Relaxed surfaces of Bi4TeSb3 (P-3m1)

Miller indices refer to the conventional cell with roughly a = 4.4 Å, c = 93.4 Å. A slab's termination, or an adsorbate's site, needn't be the most stable one. Unless it was free, the lattice is the bulk crystal's, which may come from another functional.

A (0001) slab (24 Bi, 18 Sb and 6 Te atoms), relaxed in r2SCAN+rVV10 with the first 42 atoms held:
48
Lattice="4.4311 0 0 -2.2155 3.8374 0 0 0 106.736" pbc="T T F"
Bi 0 2.558 12.956
Te 0 0 14.648
Bi 2.216 1.279 17.251
Bi 0 2.558 18.898
Te 0 0 21.502
Bi 2.216 1.279 23.194
Te 0 2.558 25.225
Bi 0 0 27.201
Te 2.216 1.279 28.92
Bi 0 2.558 31.476
Sb 0 0 33.037
Bi 2.216 1.279 35.424
Sb 0 2.558 36.981
Bi 0 0 39.342
Sb 2.216 1.279 40.901
Bi 0 2.558 43.256
Sb 0 0 44.815
Bi 2.216 1.279 47.167
Sb 0 2.558 48.727
Bi 0 0 51.08
Sb 2.216 1.279 52.64
Bi 0 2.558 54.992
Sb 0 0 56.553
Bi 2.216 1.279 58.907
Sb 0 2.558 60.47
Bi 0 0 62.824
Sb 2.216 1.279 64.392
Sb 0 2.558 66.59
Bi 0 0 68.158
Sb 2.216 1.279 70.512
Bi 0 2.558 72.075
Sb 0 0 74.429
Bi 2.216 1.279 75.989
Sb 0 2.558 78.342
Bi 0 0 79.902
Sb 2.216 1.279 82.255
Bi 0 2.558 83.815
Sb 0 0 86.167
Bi 2.216 1.279 87.726
Sb 0 2.558 90.081
Bi 0 0 91.64
Sb 2.216 1.279 94.001
Te 0 2.558 7.245
Bi 0 0 8.92
Te 2.216 1.279 10.958
Bi 0 2.558 95.551
Sb 0 0 97.951
Bi 2.216 1.279 99.501

A (0001) slab (24 Bi, 18 Sb and 6 Te atoms), relaxed in r2SCAN+rVV10 with the first 42 atoms held:
48
Lattice="4.4311 0 0 -2.2155 3.8374 0 0 0 106.6891" pbc="T T F"
Bi 2.216 1.279 13.172
Te 0 2.558 15.204
Bi 0 0 17.18
Te 2.216 1.279 18.898
Bi 0 2.558 21.455
Sb 0 0 23.016
Bi 2.216 1.279 25.403
Sb 0 2.558 26.96
Bi 0 0 29.321
Sb 2.216 1.279 30.879
Bi 0 2.558 33.234
Sb 0 0 34.794
Bi 2.216 1.279 37.146
Sb 0 2.558 38.706
Bi 0 0 41.058
Sb 2.216 1.279 42.619
Bi 0 2.558 44.971
Sb 0 0 46.532
Bi 2.216 1.279 48.886
Sb 0 2.558 50.449
Bi 0 0 52.803
Sb 2.216 1.279 54.371
Sb 0 2.558 56.569
Bi 0 0 58.136
Sb 2.216 1.279 60.49
Bi 0 2.558 62.054
Sb 0 0 64.408
Bi 2.216 1.279 65.968
Sb 0 2.558 68.321
Bi 0 0 69.881
Sb 2.216 1.279 72.234
Bi 0 2.558 73.793
Sb 0 0 76.146
Bi 2.216 1.279 77.705
Sb 0 2.558 80.06
Bi 0 0 81.619
Sb 2.216 1.279 83.98
Bi 0 2.558 85.537
Sb 0 0 87.923
Bi 2.216 1.279 89.485
Te 0 2.558 92.041
Bi 0 0 93.759
Bi 2.216 1.279 7.199
Bi 0 2.558 8.85
Te 0 0 11.488
Te 2.216 1.279 95.728
Bi 0 2.558 97.784
Te 0 0 99.444
